Relaxed surfaces of Zr2Co2SnTe (I-42d)

Miller indices refer to the conventional cell with roughly a = 6.0 Å, c = 12.1 Å. A slab's termination, or an adsorbate's site, needn't be the most stable one. Unless it was free, the lattice is the bulk crystal's, which may come from another functional.

A (112) slab (12 Co, 6 Sn, 6 Te and 12 Zr atoms), relaxed in r2SCAN+rVV10 with the first 12 atoms held:
36
Lattice="7.4186 0 0 0 8.5556 0 0 0 23.7643" pbc="T T F"
Zr 0.047 0 11.049
Zr 3.757 2.139 11.049
Zr 7.39 4.278 10.995
Zr 3.68 6.417 10.995
Co 1.275 2.187 11.856
Co 4.929 4.326 11.935
Co 1.22 6.369 11.935
Co 4.984 8.508 11.856
Sn 2.485 0 12.769
Sn 6.194 2.139 12.769
Te 2.485 4.278 12.769
Te 6.194 6.417 12.769
Zr 6.153 2.168 7.554
Zr 2.513 4.312 7.57
Zr 6.223 6.383 7.57
Zr 2.444 8.526 7.554
Co 7.405 0.046 8.419
Co 3.696 2.093 8.419
Co 0.024 4.237 8.377
Co 3.733 6.458 8.377
Te 1.252 2.144 9.247
Te 4.962 8.55 9.247
Sn 4.944 4.281 9.266
Sn 1.234 6.414 9.266
Zr 4.934 0.029 14.519
Zr 1.224 2.11 14.519
Zr 4.98 4.248 14.552
Zr 1.271 6.446 14.552
Co 2.477 4.273 15.317
Co 6.186 6.422 15.317
Co 2.481 0.02 15.446
Co 6.19 2.119 15.446
Sn 0.032 4.296 16.106
Sn 3.742 6.398 16.106
Te 3.701 2.151 16.24
Te 7.41 8.544 16.24

A (110) slab (12 Co, 6 Sn, 6 Te and 12 Zr atoms), relaxed in r2SCAN+rVV10:
36
Lattice="7.4186 0 0 -2.4851 6.9899 0 0 0 25.7904" pbc="T T F"
Te -1.211 3.466 7.428
Sn 1.248 6.979 7.399
Zr 1.278 1.666 7.593
Zr 3.703 5.269 7.676
Co -1.26 6.109 7.684
Co 3.677 2.648 7.775
Zr 4.95 1.757 9.635
Co 0.054 2.633 9.623
Zr -0.081 5.285 9.644
Sn 7.397 0.035 9.741
Te 2.42 3.51 9.713
Co 2.475 6.059 9.702
Te 3.707 0.004 11.809
Zr 1.202 1.777 11.843
Co 3.668 2.594 11.784
Sn -1.24 3.496 11.803
Zr 3.741 5.211 11.833
Co -1.223 6.157 11.888
Zr 4.911 1.777 13.947
Co 2.486 6.157 13.902
Te -0.002 0.004 13.982
Co -0.041 2.594 14.007
Sn 2.469 3.496 13.987
Zr 0.032 5.211 13.958
Sn 3.688 0.035 16.05
Te 6.129 3.51 16.077
Zr 3.628 5.285 16.146
Co -1.234 6.059 16.088
Zr 1.241 1.757 16.156
Co 3.764 2.633 16.167
Co -0.032 2.648 18.015
Zr -0.006 5.269 18.115
Co 2.449 6.109 18.106
Zr 4.988 1.666 18.198
Te 2.499 3.466 18.362
Sn -2.462 6.979 18.392

A (101) slab (16 Co, 8 Sn, 8 Te and 16 Zr atoms), relaxed in r2SCAN+rVV10:
48
Lattice="6.0497 0 0 0 13.5478 0 0 0 25.8261" pbc="T T F"
Co 1.546 9.957 7.72
Te 3.153 8.056 8.038
Te 0.097 1.352 8.103
Zr 3.062 1.436 8.406
Zr 0.072 8.217 8.362
Co 4.48 13.025 8.941
Co 1.521 6.168 8.954
Sn 3.021 4.119 9.438
Sn 5.97 10.949 9.437
Zr 6.01 4.078 9.533
Zr 2.943 10.859 9.538
Co 1.499 2.049 10.249
Co 4.508 8.821 10.223
Zr 2.977 6.765 10.817
Zr 6.019 13.541 10.848
Sn 6.007 6.746 10.92
Sn 2.987 13.519 10.96
Co 4.568 4.698 11.593
Co 1.502 11.491 11.613
Zr 3.041 2.699 12.197
Te 3.018 9.497 12.24
Zr 6.045 9.473 12.161
Te 0.008 2.718 12.257
Co 4.594 0.697 12.919
Co 1.569 7.458 12.907
Te 3.033 5.437 13.569
Zr 0.016 5.456 13.629
Te 6.043 12.206 13.586
Zr 3.02 12.23 13.665
Co 1.543 3.457 14.233
Co 4.527 10.212 14.213
Sn 2.982 1.408 14.906
Sn 6.011 8.183 14.867
Zr 6.002 1.39 15.01
Zr 2.994 8.161 14.978
Co 4.524 6.106 15.577
Co 1.483 12.881 15.603
Zr 2.985 4.076 16.293
Zr 5.968 10.844 16.288
Sn 6.046 4.036 16.388
Sn 2.945 10.754 16.389
Co 4.546 1.987 16.872
Co 1.455 8.678 16.885
Zr 0.037 6.718 17.42
Zr 3.097 13.486 17.464
Te 3.122 6.803 17.723
Te 0.129 0.099 17.788
Co 4.571 11.745 18.106

A (001) slab (8 Co, 4 Sn, 4 Te and 8 Zr atoms), relaxed in r2SCAN+rVV10:
24
Lattice="6.0497 0 0 0 6.0497 0 0 0 27.122" pbc="T T F"
Co 1.586 1.451 7.839
Sn 5.984 3.098 8.849
Zr 0.06 0.061 9.04
Te 3.107 5.971 9.004
Zr 2.977 2.974 9.104
Co 4.555 1.459 10.563
Co 1.494 4.609 10.561
Zr 0.007 3.027 11.949
Zr 3.021 0.016 12.077
Te 6.047 0.001 12.085
Sn 3.031 3.038 12.063
Co 1.451 1.519 13.564
Co 4.599 4.543 13.558
Te 0.003 3.026 15.037
Zr 3.029 3.041 15.045
Sn 3.018 0.013 15.059
Zr 6.043 0.002 15.173
Co 4.555 1.584 16.561
Co 1.495 4.483 16.559
Zr 3.073 5.998 18.018
Te 2.943 2.946 18.118
Zr 5.99 3.086 18.082
Sn 0.066 0.073 18.273
Co 4.464 4.476 19.283

A (102) slab (20 Co, 10 Sn, 10 Te and 20 Zr atoms), relaxed in r2SCAN+rVV10:
60
Lattice="6.0497 0 0 0 17.1271 0 0 0 23.6596" pbc="T T F"
Te 0.029 4.337 7.445
Te 0.029 8.583 7.437
Sn 6.019 12.797 7.44
Sn 6.009 17.116 7.426
Zr 3.025 0.063 7.612
Zr 3.029 8.518 7.626
Zr 3.065 12.799 7.556
Co 4.544 2.199 7.662
Zr 3.01 4.323 7.672
Co 4.544 6.453 7.711
Co 4.486 14.962 7.743
Co 4.484 10.649 7.764
Zr 6.032 2.131 9.604
Co 1.622 12.833 9.639
Zr 6.031 14.951 9.6
Sn 3.009 2.15 9.714
Co 1.504 4.297 9.688
Sn 2.99 6.427 9.747
Zr 6.011 6.478 9.697
Co 1.564 8.609 9.657
Te 2.992 10.708 9.722
Zr 6.022 10.706 9.698
Te 2.999 14.989 9.691
Co 1.562 17.093 9.673
Te 0.015 0.005 11.817
Zr 3.047 0.042 11.84
Co 4.607 2.149 11.83
Te 0.015 4.292 11.843
Zr 3.047 4.256 11.82
Zr 3.052 8.54 11.821
Co 4.468 10.712 11.83
Sn 0.02 12.855 11.804
Zr 3.052 12.885 11.839
Co 4.536 15.037 11.766
Co 4.536 6.388 11.893
Sn 0.02 8.57 11.856
Sn 3.009 2.148 13.946
Te 2.992 10.717 13.938
Sn 2.99 14.998 13.912
Co 1.504 0.001 13.971
Co 1.562 4.332 13.987
Te 2.999 6.436 13.968
Co 1.622 8.592 14.021
Zr 6.022 10.719 13.961
Co 1.564 12.815 14.003
Zr 6.011 14.947 13.963
Zr 6.032 2.167 14.056
Zr 6.031 6.474 14.06
Co 4.486 6.463 15.917
Co 4.484 10.775 15.896
Co 4.544 14.972 15.949
Co 4.544 2.099 15.998
Zr 3.025 4.235 16.047
Zr 3.029 12.907 16.034
Zr 3.01 17.102 15.988
Zr 3.065 8.626 16.104
Sn 6.009 4.309 16.234
Sn 6.019 8.628 16.22
Te 0.029 12.842 16.223
Te 0.029 17.088 16.215

A (103) slab (32 Co, 16 Sn, 16 Te and 32 Zr atoms), relaxed in r2SCAN+rVV10:
96
Lattice="6.0497 0 0 0 21.8251 0 0 0 28.4404" pbc="T T F"
Co 4.465 9.808 7.718
Sn 0.077 11.799 7.739
Sn 3.164 0.876 7.787
Zr 0.138 0.805 8.129
Zr 3.111 11.756 8.066
Co 1.502 2.929 8.477
Co 4.58 13.887 8.474
Te 3.04 5.087 8.665
Te 0.034 16.035 8.657
Zr 6.017 5.04 8.865
Zr 3.014 15.978 8.878
Co 1.512 7.095 9.282
Co 4.537 18.035 9.296
Zr 2.983 20.204 9.546
Te 2.955 9.176 9.595
Zr 5.997 9.272 9.551
Te 6.02 20.106 9.59
Co 1.535 11.295 10.045
Co 4.567 0.363 10.076
Zr 6.014 13.435 10.341
Zr 2.985 2.514 10.358
Sn 6.013 2.524 10.493
Sn 2.996 13.45 10.473
Co 4.519 4.629 10.858
Co 1.5 15.563 10.854
Zr 2.979 6.728 11.29
Sn 6.001 6.753 11.282
Sn 2.98 17.68 11.291
Zr 6.003 17.655 11.3
Co 4.532 8.892 11.66
Co 1.536 19.814 11.661
Te 3.033 0.03 12.126
Zr 3.025 10.945 12.144
Te 6.049 10.941 12.112
Zr 0.011 0.026 12.173
Co 4.602 13.029 12.542
Co 1.573 2.107 12.55
Zr 0.002 4.202 12.932
Te 0.004 15.121 12.949
Zr 3.035 15.12 12.927
Te 3.021 4.205 12.955
Co 1.5 6.257 13.417
Co 4.534 17.174 13.421
Sn 3.019 8.406 13.788
Zr 6.048 8.395 13.754
Sn 0.004 19.32 13.805
Zr 3.03 19.311 13.769
Co 1.448 10.517 14.213
Co 4.473 21.426 14.228
Sn 3.029 12.623 14.636
Zr 3.024 1.723 14.687
Sn 6.044 1.712 14.653
Zr 0.005 12.632 14.671
Co 4.525 3.861 15.024
Co 1.51 14.769 15.02
Zr 3.027 5.916 15.508
Te 6.046 5.913 15.485
Zr 0.01 16.823 15.514
Te 3.029 16.822 15.492
Co 4.598 8.011 15.89
Co 1.577 18.914 15.899
Te 0.008 10.088 16.314
Zr 3.036 10.092 16.267
Zr 0 20.998 16.297
Te 3.024 21.002 16.328
Co 1.507 1.226 16.781
Co 4.561 12.129 16.779
Zr 6.004 3.39 17.15
Zr 2.978 14.288 17.141
Sn 6.005 14.263 17.149
Sn 2.976 3.365 17.158
Co 1.494 5.489 17.582
Co 4.525 16.38 17.586
Sn 2.989 7.594 17.948
Sn 6.02 18.493 17.967
Zr 6.009 7.604 18.083
Zr 2.989 18.508 18.099
Co 1.542 9.755 18.365
Co 4.56 20.648 18.396
Te 5.98 0.942 18.845
Zr 2.972 0.846 18.889
Zr 6.007 11.739 18.894
Te 2.995 11.837 18.85
Co 1.512 13.908 19.144
Co 4.536 3.023 19.159
Zr 2.993 5.077 19.575
Zr 6.039 15.965 19.563
Te 0.015 5.03 19.775
Te 3.059 15.908 19.784
Co 4.527 7.189 19.964
Co 1.555 18.056 19.967
Zr 3.163 9.313 20.311
Zr 0.086 20.187 20.374
Co 1.441 0.31 20.722
Sn 0.139 9.242 20.653
Sn 3.102 20.144 20.702

A (100) slab (16 Co, 8 Sn, 8 Te and 16 Zr atoms), relaxed in r2SCAN+rVV10:
48
Lattice="6.0497 0 0 0 12.122 0 0 0 27.2351" pbc="T T F"
Co 4.531 1.616 7.758
Co 1.528 10.466 7.892
Sn 6.026 0.004 8.94
Sn 2.926 3.099 8.976
Te 0.023 6.065 9.042
Te 3.115 9.017 9.015
Zr 2.996 0.073 9.091
Zr 5.977 2.977 9.075
Zr 3.08 5.991 9.216
Zr 0.041 9.164 9.16
Co 1.475 1.53 10.639
Co 4.546 4.57 10.633
Co 1.565 7.546 10.589
Co 4.506 10.607 10.612
Zr 6.043 12.077 12.032
Te 3.018 0.001 12.09
Te 6.038 3.037 12.111
Zr 3.005 3.077 12.069
Zr 6.048 6.107 12.11
Zr 3.041 9.045 12.084
Sn 0.016 9.086 12.143
Sn 3.024 6.061 12.191
Co 4.522 1.516 13.532
Co 1.433 4.547 13.626
Co 1.592 10.608 13.609
Co 4.553 7.577 13.703
Sn 0.001 0 15.044
Zr 3.027 0.046 15.125
Sn 3.009 3.025 15.092
Te 0.007 6.062 15.145
Te 3.037 9.098 15.124
Zr 6.033 2.984 15.151
Zr 3.031 6.016 15.203
Zr 0.02 9.138 15.166
Co 1.46 1.485 16.646
Co 4.569 4.546 16.623
Co 1.549 7.591 16.596
Co 4.529 10.631 16.602
Zr 5.995 12.052 18.019
Zr 2.984 3.103 18.075
Zr 0.028 6.134 18.144
Te 3.002 0.004 18.193
Te 5.96 2.956 18.22
Zr 3.098 9.038 18.16
Sn 3.049 6.065 18.295
Sn 0.099 9.16 18.259
Co 1.497 4.405 19.344
Co 4.543 7.677 19.478

A (111) slab (24 Co, 12 Sn, 12 Te and 24 Zr atoms), relaxed in r2SCAN+rVV10 with the first 28 atoms held:
72
Lattice="8.5556 0 0 -4.2778 12.8547 0 0 0 27.1174" pbc="T T F"
Zr 2.139 4.96 11.534
Sn 0 11.431 11.549
Te 4.278 11.431 11.549
Zr 6.417 5.048 11.565
Co 0.048 6.449 12.008
Co 4.23 6.417 12.099
Zr 4.278 1.39 12.542
Zr 0 1.478 12.573
Sn -2.139 7.862 12.558
Te 2.139 7.862 12.558
Co 6.369 2.879 13.017
Co 2.187 2.847 13.107
Sn 0 4.292 13.566
Te 4.278 4.292 13.566
Zr -2.139 10.675 13.551
Zr 2.139 10.763 13.582
Co 4.326 12.164 14.025
Co -0.048 12.132 14.116
Te 2.139 0.722 14.575
Sn 6.417 0.722 14.575
Zr 0 7.106 14.559
Zr 4.278 7.194 14.59
Co 2.091 8.595 15.034
Co -2.091 8.563 15.124
Zr 6.417 3.536 15.568
Zr 2.139 3.624 15.599
Te 0 10.008 15.583
Sn 4.278 10.008 15.583
Zr 2.164 6.383 7.615
Zr 6.391 6.312 7.655
Co 4.321 7.722 8.134
Co -0.036 7.677 8.215
Sn 2.138 9.227 8.419
Te -2.131 9.309 8.417
Zr 4.234 2.848 8.55
Zr 0.034 2.77 8.553
Co 2.092 4.264 9.016
Co 6.463 4.246 9.073
Zr 2.114 12.099 9.507
Zr -2.101 12.194 9.497
Te 0.011 5.634 9.561
Sn 4.265 5.63 9.58
Co 4.309 0.744 10.013
Co -0.033 0.702 10.065
Sn 2.14 2.121 10.55
Te 6.412 2.119 10.517
Zr 4.299 8.514 10.494
Zr -0.019 8.6 10.515
Co -2.181 10.066 10.99
Co 2.182 10.03 11.056
Co -0.04 5.018 16.148
Co 4.318 5.059 16.068
Te -2.116 6.407 16.547
Sn 2.117 6.44 16.544
Zr 4.304 0.058 16.62
Zr 4.241 12.838 16.608
Co 2.122 1.416 17.02
Co 6.43 1.444 17.155
Sn 4.264 2.833 17.626
Zr 2.179 9.238 17.603
Zr -2.175 9.279 17.634
Te 0.017 2.833 17.66
Co -0.004 10.674 18.034
Co 4.258 10.735 18.157
Sn -2.121 12.104 18.449
Zr 4.264 5.716 18.458
Zr 0.036 5.683 18.582
Te 2.118 12.099 18.603
Co -2.137 7.131 18.891
Co 2.138 7.18 18.989
Sn -0.007 8.494 19.488
Te 4.294 8.482 19.67
